Relaxed crystal structures

Nb24Si48N (C2), no spin, relaxed in r2SCAN:
{"group": "C2", "cell": {"a": 16.596, "b": 9.627, "c": 13.214, "beta": 89.73}, "sites": [["N", "2a", 0, 0.1311, 0], ["Nb", "4c", 0.1261, 0.8722, 0.0855], ["Nb", "4c", 0.127, 0.3788, 0.0849], ["Nb", "4c", 0.3754, 0.1253, 0.0831], ["Nb", "4c", 0.3792, 0.626, 0.0814], ["Si", "4c", 0.0582, 0.1225, 0.1038], ["Si", "4c", 0.0399, 0.6184, 0.084], ["Si", "4c", 0.2907, 0.3693, 0.0828], ["Si", "4c", 0.2908, 0.868, 0.0838], ["Si", "4c", 0.9592, 0.871, 0.082], ["Si", "4c", 0.9611, 0.3838, 0.0844], ["Si", "4c", 0.2118, 0.1323, 0.0834], ["Si", "4c", 0.2125, 0.631, 0.0831], ["Nb", "4c", 0.0012, 0.2522, 0.2539], ["Nb", "4c", 0.0005, 0.7497, 0.251], ["Nb", "4c", 0.2516, 0.5, 0.2493], ["Nb", "4c", 0.2504, -0.0005, 0.2505], ["Si", "4c", 0.0805, 0.9922, 0.2568], ["Si", "4c", 0.0797, 0.5006, 0.2509], ["Si", "4c", 0.3301, 0.2498, 0.25], ["Si", "4c", 0.3311, 0.7494, 0.2494], ["Si", "4c", 0.9232, 0.0012, 0.2488], ["Si", "4c", 0.9209, 0.5008, 0.2504], ["Si", "4c", 0.1723, 0.2515, 0.2522], ["Si", "4c", 0.1726, 0.7487, 0.2515], ["Nb", "4c", 0.1255, 0.1248, 0.4175], ["Nb", "4c", 0.1254, 0.6251, 0.4171], ["Nb", "4c", 0.3753, 0.3748, 0.4157], ["Nb", "4c", 0.3751, 0.8751, 0.4165], ["Si", "4c", 0.9606, 0.1174, 0.4172], ["Si", "4c", 0.9605, 0.6177, 0.4165], ["Si", "4c", 0.2107, 0.37, 0.4169], ["Si", "4c", 0.2107, 0.8687, 0.4174], ["Si", "4c", 0.0397, 0.8789, 0.4189], ["Si", "4c", 0.0401, 0.3816, 0.4178], ["Si", "4c", 0.2896, 0.1317, 0.4165], ["Si", "4c", 0.2903, 0.6313, 0.4161]]}

Nb24Si48C (C222), no spin, relaxed in r2SCAN:
{"group": "C222", "cell": {"a": 16.632, "b": 9.583, "c": 13.193}, "sites": [["C", "2a", 0, 0, 0], ["Nb", "8l", 0.1251, 0.8776, 0.0837], ["Nb", "8l", 0.1249, 0.3748, 0.0834], ["Si", "8l", 0.0552, 0.129, 0.0961], ["Si", "8l", 0.0396, 0.6188, 0.0835], ["Si", "8l", 0.2875, 0.3696, 0.0831], ["Si", "8l", 0.29, 0.8677, 0.0841], ["Nb", "8l", -0.0012, 0.2498, 0.2505], ["Nb", "8l", 0.2504, -0.0003, 0.2501], ["Si", "8l", 0.0803, -0.0036, 0.2532], ["Si", "8l", 0.0789, 0.4993, 0.2502], ["Si", "8l", 0.3286, 0.2494, 0.2509], ["Si", "8l", 0.3289, 0.7496, 0.2499], ["Nb", "8l", 0.1252, 0.1249, 0.4165], ["Nb", "8l", 0.1249, 0.6251, 0.4163], ["Si", "8l", 0.9606, 0.1194, 0.4179], ["Si", "8l", 0.9601, 0.6187, 0.4171], ["Si", "8l", 0.2103, 0.3692, 0.4172], ["Si", "8l", 0.2105, 0.8688, 0.4168]]}

NbSi2 (P6222), relaxed in OFR2:
{"group": "P6_222", "cell": {"a": 4.787, "c": 6.578}, "sites": [["Nb", "3c", 0.5, 0, 0], ["Si", "6i", 0.1588, 0.3176, 0]]}
